Relaxed structures: amorphous Ge38Te25Se23S14

A learned potential made each cell by melting and quenching, and DFT then relaxed it at 0 K.

A cell of the glass, with its volume free (38 Ge, 14 S, 23 Se and 25 Te atoms), relaxed in r2SCAN+rVV10:
100
Lattice="14.2718 0 0 0 14.2718 0 0 0 14.2718" pbc="T T T"
Ge 8.373 13.296 0.15
Se 2.836 4.061 0.194
Ge 4.913 5.246 0.349
Ge 9.905 7.26 0.291
Te 6.084 11.625 0.409
Ge 13.359 8.495 0.515
Te 2.765 10.353 0.5
Te 10.999 0.973 0.636
Ge 13.692 0.674 0.817
Ge 8.326 3.849 0.932
Ge 1.139 5.455 1.193
Ge 0.319 10.631 1.25
Se 2.984 0.075 1.406
S 8.313 6.134 1.375
S 6.697 1.141 1.666
S 11.385 11.3 1.714
S 13.953 3.861 1.886
Se 11.675 7.494 1.902
Ge 5.286 13.737 1.878
Ge 9.345 12.117 2.239
Te 5.772 5.064 2.872
Ge 6.12 10.797 3.003
Ge 10.974 1.436 3.2
Te 1.214 6.947 3.294
Se 0.111 11.689 3.356
Se 8.386 10.299 3.507
Ge 2.516 12.457 3.463
Ge 1.015 2.574 3.555
Ge 13.236 5.347 3.892
S 5.596 12.826 3.912
Te 4.672 8.929 4.017
Te 10.344 3.88 4.05
Se 3.793 4.037 4.118
Te 13.274 0.709 4.193
Te 9.318 13.919 4.25
Te 4.683 1.665 4.797
Te 11.831 9.797 4.928
Te 8.501 7.204 5.144
Ge 2.936 10.592 5.346
Te 2.401 0.225 5.418
Te 8.075 3.001 5.536
Se 0.291 3.97 5.573
Ge 11.325 13.182 6.056
Ge 12.574 2.474 6.437
Ge 10.507 8.111 6.511
Te 1.375 8.531 6.53
Te 12.543 6.48 6.624
Ge 8.046 5.271 6.833
Te 7.28 11.154 6.752
Ge 13.524 10.071 6.878
Se 0.228 12.255 6.946
S 10.698 0.842 7.322
Se 5.715 5.73 7.278
S 3.944 11.13 7.433
Ge 9.678 11.91 7.579
Ge 5.733 8.336 7.686
Se 3.266 2.861 7.951
Ge 11.626 4.436 8.047
S 13.9 1.637 8.159
Ge 10.372 9.683 8.428
Ge 2.737 9.656 8.55
Se 5.162 13.901 8.755
Ge 4.948 4.115 8.969
Te 9.402 5.488 9.02
Se 12.677 9.453 9.016
Ge 12.125 0.69 9.08
Ge 6.776 12.148 9.096
Se 3.885 7.805 9.324
Ge 0.284 12.481 9.333
Se 8.879 13.147 9.49
Se 6.964 2.997 9.551
Ge 7.023 8.829 9.894
S 12.418 12.914 9.942
S 1.548 14.175 9.907
Ge 2.214 3.291 10.173
Te 13.083 5.005 10.197
Ge 5.792 1.171 10.476
Se 9.379 9.119 10.471
S 10.857 1.772 10.6
Te 1.371 10.465 10.593
S 3.904 4.863 10.746
S 6.013 10.755 10.669
Ge 3.387 13.222 10.95
Se 3.661 1.478 11.531
Ge 12.313 3.054 11.721
Te 6.949 6.971 11.774
Se 7.052 0.368 12.311
Se 10.69 6.296 12.56
Se 9.775 12.277 12.673
Te 0.113 1.961 12.787
Se 12.341 9.438 12.819
Se 6.521 3.94 13.339
Te 4.81 7.574 13.418
Se 0.391 6.813 13.651
Te 14.017 12.558 13.726
Ge 2.496 12.803 13.657
Te 10.878 4.007 13.813
Ge 5.462 1.649 13.897
Ge 10.611 10.57 13.984
S 8.864 9.191 14.209

A cell of the glass, with its volume free (38 Ge, 14 S, 23 Se and 25 Te atoms), relaxed in r2SCAN+rVV10:
100
Lattice="14.3872 0 0 0 14.3872 0 0 0 14.3872" pbc="T T T"
Ge 5.486 4.003 0.137
Ge 4.237 13.033 0.34
S 11.557 2.89 0.591
Te 10.112 9.228 0.595
S 1.363 8.528 0.799
Ge 7.908 13.188 0.844
Ge 13.586 8.145 0.86
Te 12.146 13.429 0.916
Ge 1.567 10.849 0.975
Ge 2.371 1.902 1.055
Se 7.469 4.788 1.211
Se 8.608 1.206 1.409
S 6.703 10.197 1.639
Te 4.877 2.092 1.715
Se 13.139 5.969 1.711
Ge 10.987 1.121 1.881
Se 12.242 9.781 1.98
S 4.889 13.346 2.478
Ge 8.728 9.97 2.681
S 2.335 5.175 2.976
Se 1.134 1.45 3.06
Ge 5.547 11.329 3.186
Ge 7.197 3.467 3.469
Ge 0.297 5.993 3.519
Te 0.14 11.618 3.669
Te 9.398 12.267 3.779
Se 3.774 10.019 4.002
Se 11.815 1.087 4.067
Ge 1.752 3.404 4.242
Se 5.759 5.396 4.161
Te 8.06 7.925 4.162
S 0.602 8.101 4.185
Se 9.387 4.208 4.552
Ge 2.407 11.724 5.019
Se 14.127 4.361 5.149
Te 7.057 11.908 5.205
S 3.187 13.747 5.418
Ge 10.221 2.221 5.469
S 3.399 2.71 5.626
Se 11.697 6.954 5.716
Ge 6.45 0.769 5.868
Te 13.032 10.951 5.912
Ge 13.638 8.412 5.962
Se 8.858 0.367 6.122
Ge 4.796 4.471 6.052
Se 14.105 0.096 6.242
Ge 9.57 8.07 6.241
Se 9.737 10.261 7.171
Te 3.498 6.3 7.268
Ge 1.839 13.98 7.443
Te 6.664 3.227 7.52
Te 1.932 11.011 7.506
S 8.531 6.659 7.629
Te 11.412 2.755 7.754
Se 5.685 9.571 7.855
Ge 5.7 13.763 8.046
Ge 12.657 0.47 8.074
Te 0.3 7.584 8.145
Ge 12.441 6.044 8.22
Ge 4.405 11.586 8.331
S 11.205 13.115 8.339
Te 1.037 3.32 8.5
Ge 7.842 10.235 8.655
Ge 3.133 4.671 9.263
S 11.558 7.826 9.401
Ge 4.995 3.041 9.555
Ge 9.455 7.276 9.591
Te 7.604 12.62 9.731
Te 4.236 0.611 9.903
S 5.85 6.614 9.974
Se 13.581 10.43 9.965
Ge 12.345 12.47 10.15
Te 13.953 0.116 10.355
S 8.414 9.061 10.474
Te 3.631 11.764 10.816
Ge 0.185 3.769 10.898
Te 2.811 8.609 11.136
Ge 5.501 8.698 11.089
Se 9.294 5.611 11.24
Te 12.062 3.626 11.284
Ge 2.714 6.068 11.308
S 0.491 5.899 11.477
Ge 6.997 5.934 11.729
Ge 6.094 11.369 11.857
Te 6.422 3.337 11.973
Te 10.734 11.38 12.001
Se 10.182 0.782 12.242
Se 1.625 2.415 12.174
Ge 13.193 10.217 12.317
Ge 12.547 1.522 12.916
Se 12.717 8.009 13.006
Te 6.167 13.994 13.205
Se 0.177 11.738 13.377
Te 6.466 7.682 13.512
Ge 10.036 13.271 13.748
Ge 9.428 2.76 13.839
Te 3.33 5.52 13.953
Ge 1.225 3.781 14.203
Se 3.866 10.767 14.261
Se 2.18 14.143 14.313

A cell of the glass, with its volume free (38 Ge, 14 S, 23 Se and 25 Te atoms), relaxed in r2SCAN+rVV10:
100
Lattice="14.3432 0 0 0 14.3432 0 0 0 14.3432" pbc="T T T"
Se 9.592 1.612 0
Te 9.702 5.542 0.211
Ge 6.575 3.735 0.332
Ge 12.834 8.178 0.645
Te 3.924 3.817 1.035
Ge 3.596 8.38 0.968
Te 8.844 9.418 1.261
Ge 10.584 11.337 1.362
Te 3.159 14.103 1.687
S 4.893 10.015 1.764
Ge 0.989 11.95 1.826
S 13.249 6.397 1.976
Te 7.267 13.366 2.065
Se 13.58 14.2 2.228
Te 12.842 10.246 2.3
Ge 11.144 5.556 2.367
S 0.822 3.262 2.573
Se 7.284 3.41 2.735
Ge 1.23 1.108 2.833
Se 2.569 7.217 2.758
S 11.545 3.417 2.892
Te 9.855 13.314 2.897
Ge 4.259 5.528 2.976
Te 6.747 6.397 3.006
Ge 5.034 2.385 3.264
Ge 5.764 8.84 3.515
Ge 13.443 3.579 4.064
S 1.643 11.437 4.051
Ge 2.911 13.237 4.211
Se 10.482 6.667 4.332
Ge 12.814 7.524 4.429
Te 7.254 10.801 4.599
Se 3.989 4.115 4.789
S 1.763 0.678 4.957
S 4.949 12.872 5.06
Se 14.15 5.522 5.209
S 4.285 8.802 5.285
Te 10.066 10.022 5.317
Se 13.128 1.854 5.655
Te 11.714 12.396 5.784
Te 6.814 1.845 6.141
Ge 9.299 14.215 6.319
Ge 10.882 2.801 6.464
Ge 5.91 9.576 6.588
Ge 5.75 13.926 6.952
Te 7.711 7.829 7.302
Te 11.907 8.503 7.285
Ge 13.407 10.796 7.337
Te 1.418 8.835 7.532
Te 1.826 12.97 7.495
Ge 0.035 3.829 7.686
Se 7.744 12.809 7.701
Se 3.134 2.324 7.826
Se 4.145 5.875 7.797
Ge 12.651 14.136 7.902
Ge 9.489 9.825 7.967
S 10.589 1.002 8.069
Se 11.954 4.553 8.128
S 8.434 4.422 8.239
Ge 3.798 0.108 8.459
Ge 6.758 2.961 8.526
Se 5.133 10.687 8.588
Ge 2.729 10.824 8.666
Ge 2.43 6.942 9.039
Ge 4.489 3.919 9.103
Te 0.023 1.553 9.361
Te 12.629 11.997 9.651
Se 0.742 5.427 9.767
Ge 13.03 6.989 9.993
Ge 8.825 7.257 9.986
Se 7.688 1.749 10.347
Ge 8.907 3.813 10.39
Ge 11.399 4 10.429
Ge 0.763 13.1 10.74
S 3.382 7.886 10.836
Se 2.219 11.056 10.937
Te 4.135 0.456 10.994
Ge 12.677 2.092 11.243
Te 7.777 9.412 11.157
S 11.296 0.335 11.366
Se 13.898 8.876 11.383
Se 3.833 4.025 11.466
S 12.138 5.661 11.701
Te 10.459 9.044 11.708
Te 7.666 5.603 11.76
Te 5.112 12.448 12.023
Te 7.811 12.792 12.151
Ge 3.334 6.248 12.317
Se 0.294 12.775 13.228
S 1.365 6.041 13.43
Ge 0.434 8.094 13.406
Se 10.802 12.042 13.442
Te 13.915 2.743 13.459
Ge 11.208 0.037 13.585
Se 4.979 7.096 13.835
Se 5.752 1.457 13.915
Ge 7.691 0.185 14.096
Ge 10.464 7.999 14.144
Ge 13.549 0.282 14.179
Se 2.02 9.737 14.174

A cell of the glass, with its volume free (38 Ge, 14 S, 23 Se and 25 Te atoms), relaxed in r2SCAN+rVV10:
100
Lattice="14.2888 0 0 0 14.2888 0 0 0 14.2888" pbc="T T T"
S 2.523 6.357 0.048
Te 6.571 6.641 0.122
S 6.105 10.65 0.1
Ge 13.089 10.328 0.177
Ge 11.491 1.421 0.334
Ge 2.952 8.534 0.264
Se 5.669 0.131 0.405
Ge 10.819 12.371 0.747
Se 12.994 7.798 1.032
Ge 5.28 8.628 1.08
S 9.596 0.173 1.283
Ge 10.556 7.736 1.425
Ge 5.587 12.392 1.564
S 1.993 0.558 1.658
Te 10.019 5.226 1.681
Se 0.416 11.076 1.987
Ge 2.483 5.776 2.203
Ge 13.688 13.542 2.176
Te 0.629 4.027 2.26
Se 12.286 1.836 2.727
S 3.822 11.761 2.758
Se 4.648 4.881 2.929
Te 7.826 2.444 3.074
S 9.78 9.048 3.059
Se 7.378 12.449 3.116
S 11.639 12.472 3.103
Ge 10.648 0.227 3.321
Ge 13.85 7.691 3.306
Ge 2.997 13.755 3.346
Se 5.482 8.87 3.432
Te 2.099 8.024 3.471
Ge 6.78 0.267 4.117
Te 13.022 5.282 4.136
Ge 5.707 6.615 4.299
Se 4.499 0.898 4.492
Se 13.17 9.569 4.565
Te 1.012 13.131 4.945
Ge 10.956 8.857 4.993
Te 8.246 6.236 5.077
Te 0.818 1.915 5.421
Ge 8.138 3.63 5.401
Ge 3.776 4.282 5.528
Ge 10.132 0.487 5.81
Te 0.725 4.775 6.232
Te 11.121 6.603 6.24
Te 10.518 2.993 6.339
Se 4.369 6.634 6.308
Te 7.383 9.759 6.285
Te 9.913 10.816 6.319
Te 7.712 14.074 6.491
Te 6.082 3.206 6.929
Te 3.729 10.258 6.872
Ge 1.961 7.988 6.994
Te 12.153 13.53 7.091
Ge 1.853 12.087 7.383
Ge 1.619 1.532 7.881
Te 13.591 9.103 8.022
Ge 6.939 5.756 8.29
Te 3.328 13.995 8.431
Te 2.747 3.836 8.457
Te 7.235 8.848 8.9
Ge 14.04 11.629 8.898
Se 13.26 5.377 9.116
S 2.411 7.318 9.24
Se 8.593 12.559 9.343
Ge 10.917 13.389 9.44
Se 14.129 1.644 9.49
Se 8.905 4.54 9.461
Ge 4.62 9.663 9.503
Ge 0.571 3.866 10.014
Ge 0.81 8.633 10.059
Se 10.41 1.223 10.428
S 10.768 7.481 10.547
Se 1.522 10.857 10.479
Te 6.171 1.375 10.796
Te 5.515 5.501 10.8
Se 5.472 11.803 10.781
Ge 8.408 0.071 11.047
Ge 7.403 3.686 11.012
Te 11.9 11.583 10.995
Ge 12.541 6.287 11.176
Ge 9.13 11.112 11.445
Ge 3.315 2.939 11.827
Ge 6.798 7.672 11.915
S 1.291 4.215 12.033
Se 14.189 7.763 12.073
Se 2.459 0.611 12.244
Ge 9.264 7.094 12.184
Se 3.737 8.695 12.224
Ge 4.411 10.911 12.627
Se 12.201 4.497 12.697
S 8.651 13.017 12.806
Se 8.384 3.28 13.167
Ge 9.992 5.041 13.353
S 2.779 12.025 13.629
Se 9.834 8.875 13.78
S 3.94 3.185 14.111
Ge 1.322 10.355 14.158
S 12.723 13.631 14.239
Ge 3.463 1.038 14.281

A cell of the glass, with its volume free (38 Ge, 14 S, 23 Se and 25 Te atoms), relaxed in r2SCAN+rVV10:
100
Lattice="14.4014 0 0 0 14.4014 0 0 0 14.4014" pbc="T T T"
Ge 13.914 6.568 0.029
Te 10.328 8.572 0.341
Ge 5.329 10.766 0.774
Ge 4.715 0.485 0.919
Te 1.245 8.368 1.019
S 2.553 1.096 1.193
Te 9.706 1.417 1.252
Ge 6.161 4.49 1.295
Te 3.71 5.362 1.402
Ge 8.963 6.804 1.61
Ge 12.116 7.174 1.729
Te 7.654 11.352 1.781
Ge 0.462 3.338 2.479
Se 10.673 5.404 2.476
Se 3.984 10.057 2.55
Se 13.067 13.532 2.692
Ge 11.527 0.894 3.04
Se 5.344 0.584 3.214
S 0.34 5.605 3.183
S 7.929 7.814 3.334
Ge 2.942 0.766 3.401
Te 7.52 3.802 3.392
Se 12.62 2.872 3.839
Ge 12.568 8.586 3.816
Te 0.171 10.315 3.896
Ge 4.637 11.905 4.056
Te 10.602 10.274 4.269
Ge 12.608 11.913 4.427
Se 2.091 2.723 4.505
Te 2.154 13.006 4.528
Te 9.667 0.233 4.683
Ge 7.386 6.068 4.656
Te 4.853 6.428 5.141
Ge 14.371 5.85 5.379
S 12.434 7.035 5.515
Ge 14.259 1.937 5.619
Se 7.522 12.337 6.056
Se 1.684 7.324 6.221
Se 3.992 10.504 6.203
Te 6.49 2.389 6.443
S 12.831 12.761 6.505
Te 9.066 5.644 6.648
Ge 5.202 8.401 6.758
S 7.391 8.812 6.779
Ge 10.97 13.967 6.803
Se 14.102 4.067 6.852
Ge 9.044 2.918 7.265
Ge 5.593 11.882 7.379
S 4.474 13.793 7.556
Ge 9.075 12.755 7.845
Ge 11.379 7.786 7.98
Te 1.369 0.759 8.114
Se 11.671 1.436 8.099
S 3.527 4.247 8.077
Ge 2.533 6.21 8.159
Ge 6.119 0.754 8.34
Te 13.569 9.434 8.629
Ge 7.136 5.716 8.733
Ge 7.748 9.466 8.947
Te 10.045 10.701 9.03
S 11.803 5.806 9.13
Te 4.173 7.994 9.119
Ge 13.554 0.773 9.452
Se 5.885 10.93 9.499
Se 7.989 14.158 9.457
Se 0.869 5.78 9.824
Te 8.402 3.568 9.873
Ge 2.837 0.214 10.238
Ge 2.959 3.837 10.304
Ge 0.316 8.03 10.382
Te 4.988 1.687 10.534
Se 2.695 12.237 10.539
S 13.626 2.719 10.581
Te 8.297 7.5 10.573
Ge 10.193 5.505 10.71
Se 13.162 13.174 10.675
Se 2.131 9.197 11.499
Te 4.704 5.426 11.749
Ge 0.844 13.033 11.836
S 10.539 1.09 11.857
Ge 6.393 12.921 11.872
Se 1.732 0.787 12.286
Ge 12.293 2.418 12.332
S 7.759 11.042 12.282
Te 12.942 8.103 12.373
Te 11.358 4.685 13.1
Ge 0.573 9.67 13.287
S 7.817 14.205 13.281
Ge 3.367 7.408 13.545
Se 5.207 9.151 13.458
Ge 3.51 3.815 13.61
Te 0.785 4.477 13.592
Ge 11.026 0.15 13.832
Se 0.377 11.933 13.891
Ge 8.6 12.242 13.925
S 10.861 12.329 13.967
Se 13.233 1.019 14.083
Te 6.17 2.371 14.131
Se 4.457 12.814 14.056
Se 7.54 5.894 14.346

A cell of the glass, with its volume free (38 Ge, 14 S, 23 Se and 25 Te atoms), relaxed in r2SCAN+rVV10:
100
Lattice="14.4481 0 0 0 14.4481 0 0 0 14.4481" pbc="T T T"
Se 11.734 12.002 0.248
Se 5.904 2.215 0.504
Te 2.226 1.562 0.808
S 9.429 3.002 0.767
S 3.067 4.972 1.272
Te 0.646 10.377 1.309
Ge 11.131 1.637 1.373
Te 4.431 8.761 1.509
Ge 9.797 7.2 1.669
Se 11.527 8.788 1.657
Ge 2.316 13.195 1.659
Ge 7.778 2.348 2.102
Ge 4.137 2.993 2.169
Te 12.933 3.433 2.416
Se 7.615 7.637 2.469
Ge 3.136 6.835 2.603
Ge 0.647 1.954 2.874
Se 0.894 7.402 2.973
Se 8.213 0.271 3.118
Se 10.392 5.436 3.145
Te 4.501 13.17 3.294
Ge 10.645 0.039 3.353
Se 14.367 14.195 3.508
Se 7.016 3.734 3.907
Ge 8.154 5.817 3.907
Ge 11.526 9.415 3.959
Te 13.604 11.004 3.981
S 9.662 10.715 4.085
S 4.328 6.194 4.371
Te 11.514 2.364 4.729
Se 1.434 3.256 4.673
Ge 14.384 5.841 4.667
Ge 4.038 0.424 5.2
Ge 3.859 2.944 5.156
Se 3.135 9.726 5.281
S 6.672 9.836 5.303
Te 12.303 7.617 5.698
Ge 3.226 7.433 5.911
Ge 14.368 14.216 5.909
Se 8.214 6.54 6.127
Ge 8.696 10.415 6.083
Ge 10.442 5.487 6.295
Te 12.748 12.152 6.466
Se 5.953 0.065 6.558
Se 1.332 6.365 6.698
Ge 4.987 9.666 6.779
Te 2.32 13.423 6.76
Te 10.855 0.788 7.41
Ge 13.386 1.443 7.511
S 8.316 12.156 7.508
S 4.723 7.586 7.569
Se 10.332 9.381 7.555
Te 13.536 4.04 7.66
Te 3.354 2.883 7.919
Se 7.431 3.099 7.885
Te 0.201 11.119 8.535
Se 4.605 11.232 8.529
Ge 5.681 1.485 8.566
Ge 2.273 0.657 8.855
Ge 8.936 10.615 9
Te 10.042 5.927 9.112
S 13.287 7.385 9.255
S 7.428 8.943 9.271
Ge 11.848 4.072 9.672
Ge 12.656 9.594 9.656
Te 14.34 0.695 9.837
Ge 7.961 4.37 9.8
Te 10.657 1.765 10.003
S 6.188 5.735 10.087
Te 2.05 5.735 10.25
Ge 5.823 10.116 10.237
Te 3.929 14.365 10.733
Te 11.669 12.71 10.784
Te 1.906 10.302 10.907
Ge 14.151 6.436 11.077
Ge 9.913 10.884 11.189
S 6.483 12.008 11.247
Se 4.774 8.582 11.722
S 10.452 8.772 11.704
Se 12.833 4.54 11.765
Ge 6.579 6.99 11.918
Ge 13.924 9.787 11.873
Se 8.437 3.586 11.975
Ge 2.435 12.639 12.087
Te 2.413 3.951 12.294
Ge 5.941 3.577 12.561
Ge 8.131 11.526 12.703
Ge 8.7 8.007 12.904
Se 0.425 13.526 13.013
Se 14.155 7.735 13.078
Ge 11.05 13.641 13.135
Te 12.241 1.442 13.446
Ge 3.362 6.092 13.589
Te 8.508 13.894 13.622
S 5.84 5.725 13.682
Ge 13.862 11.457 13.746
S 9.685 6.354 14.05
Ge 2.722 9.621 14.105
Te 4.032 12.123 14.13
Se 7.76 9.763 14.255
